Relaxed crystal structures

MoCl2 (C2/m), relaxed in r2SCAN+U+rVV10:
{"group": "I2/m", "cell": {"a": 9.179, "b": 3.562, "c": 8.858, "beta": 91.07}, "sites": [["Mo", "4i", 0.0764, 0, 0.8569], ["Cl", "4i", 0.2566, 0.5, 0.9321], ["Cl", "4i", 0.9243, 0.5, 0.7405]]}

MoCl2 (C2/m), relaxed in r2SCAN+D4:
{"group": "I2/m", "cell": {"a": 9.379, "b": 3.28, "c": 8.873, "beta": 88.41}, "sites": [["Mo", "4i", 0.0602, 0, 0.8933], ["Cl", "4i", 0.249, 0.5, 0.9378], ["Cl", "4i", 0.9336, 0.5, 0.7436]]}

WMoCl4 (Cm), relaxed in r2SCAN+U+rVV10:
{"group": "Im", "cell": {"a": 9.129, "b": 3.525, "c": 8.777, "beta": 89.98}, "sites": [["Mo", "2a", 0.0715, 0, 0.866], ["W", "2a", 0.9257, 0, 0.1396], ["Cl", "2a", 0.2571, 0.5, 0.9321], ["Cl", "2a", 0.7454, 0.5, 0.0686], ["Cl", "2a", 0.9249, 0.5, 0.7401], ["Cl", "2a", 0.0726, 0.5, 0.2626]]}

ZnMoCl4 (C2/m), relaxed in r2SCAN+U+rVV10:
{"group": "C2/m", "cell": {"a": 12.189, "b": 3.61, "c": 13.583, "beta": 88.2}, "sites": [["Mo", "4i", 0.0264, 0, 0.1038], ["Zn", "4i", 1.0598, 0.5, 0.3987], ["Cl", "4i", 0.9013, 0.5, 0.1682], ["Cl", "4i", 0.1638, 0.5, 0.0781], ["Cl", "4i", 0.1231, 0, 0.3134], ["Cl", "4i", 0.8781, 0.5, 0.443]]}

ZnMoCl4 (C2/m), relaxed in r2SCAN+U+rVV10:
{"group": "C2/m", "cell": {"a": 11.545, "b": 3.653, "c": 14.837, "beta": 88.53}, "sites": [["Mo", "4i", 0.0068, 0, 0.1297], ["Zn", "4i", 1.0598, 0.5, 0.4054], ["Cl", "4i", 0.8835, 0.5, 0.1965], ["Cl", "4i", 0.1344, 0.5, 0.0672], ["Cl", "4i", 0.1168, 0, 0.3249], ["Cl", "4i", 0.8699, 0.5, 0.4511]]}

MoHCl2 (Cmcm), relaxed in r2SCAN+U+rVV10:
{"group": "Cmcm", "cell": {"a": 11.557, "b": 5.031, "c": 5.764}, "sites": [["Mo", "4a", 0, 0, 0], ["H", "4c", 0, 0.2394, 0.25], ["Cl", "8g", 0.142, 0.7692, 0.25]]}

MoReCl7 (Cmc21), relaxed in r2SCAN+U+rVV10:
{"group": "Cmc2_1", "cell": {"a": 7.275, "b": 11.876, "c": 11.518}, "sites": [["Mo", "4a", 0, 0.9022, 0.123], ["Re", "4a", 0, 0.9104, 0.8686], ["Cl", "4a", 0, 0.0723, 0.9948], ["Cl", "8b", 0.2339, 0.8294, 0.9864], ["Cl", "8b", 0.2263, -0.0042, 0.2535], ["Cl", "4a", 0, 0.7397, 0.2374], ["Cl", "4a", 0, 0.7589, 0.7479]]}

MoS2Cl3 (P-1), relaxed in r2SCAN+U+rVV10:
{"group": "P-1", "cell": {"a": 6.173, "b": 7.174, "c": 7.124, "alpha": 59.96, "beta": 85.84, "gamma": 88.43}, "sites": [["Mo", "2i", 0.1941, 0.1045, -0.0091], ["S", "2i", 0.1593, 0.8177, 0.9033], ["S", "2i", 0.0464, 0.1014, 0.684], ["Cl", "2i", 0.4486, 0.8058, 0.2349], ["Cl", "2i", 0.1538, 0.486, 0.7204], ["Cl", "2i", 0.3369, 0.2593, 0.1857]]}

ZnMoCl4 (C2/c), relaxed in r2SCAN+U+rVV10:
{"group": "C2/c", "cell": {"a": 7.364, "b": 9.796, "c": 8.39, "beta": 97.83}, "sites": [["Mo", "4a", 0, 0, 0], ["Zn", "4e", 0, 0.3545, 0.25], ["Cl", "8f", 0.2534, 1.0027, 0.2344], ["Cl", "8f", -0.0033, 0.256, 0.0084]]}

ZnMoCl4 (Cm), relaxed in r2SCAN+U+rVV10:
{"group": "Cm", "cell": {"a": 23.73, "b": 3.578, "c": 7.242, "beta": 98.12}, "sites": [["Mo", "2a", 0.0624, 0, 0.0312], ["Mo", "2a", 0.94, 0, 0.9617], ["Zn", "2a", 0.2539, 0, 0.3793], ["Zn", "2a", 0.2472, 0, 0.8628], ["Cl", "2a", 0.0715, 0.5, 0.2732], ["Cl", "2a", 0.0757, 0.5, 0.8013], ["Cl", "2a", 0.9303, 0.5, 0.7197], ["Cl", "2a", 0.9266, 0.5, 0.191], ["Cl", "2a", 0.1944, 0, 0.0999], ["Cl", "2a", 0.1907, 0, 0.5872], ["Cl", "2a", 0.3123, 0.5, 0.4013], ["Cl", "2a", 0.3068, 0.5, 0.8948]]}
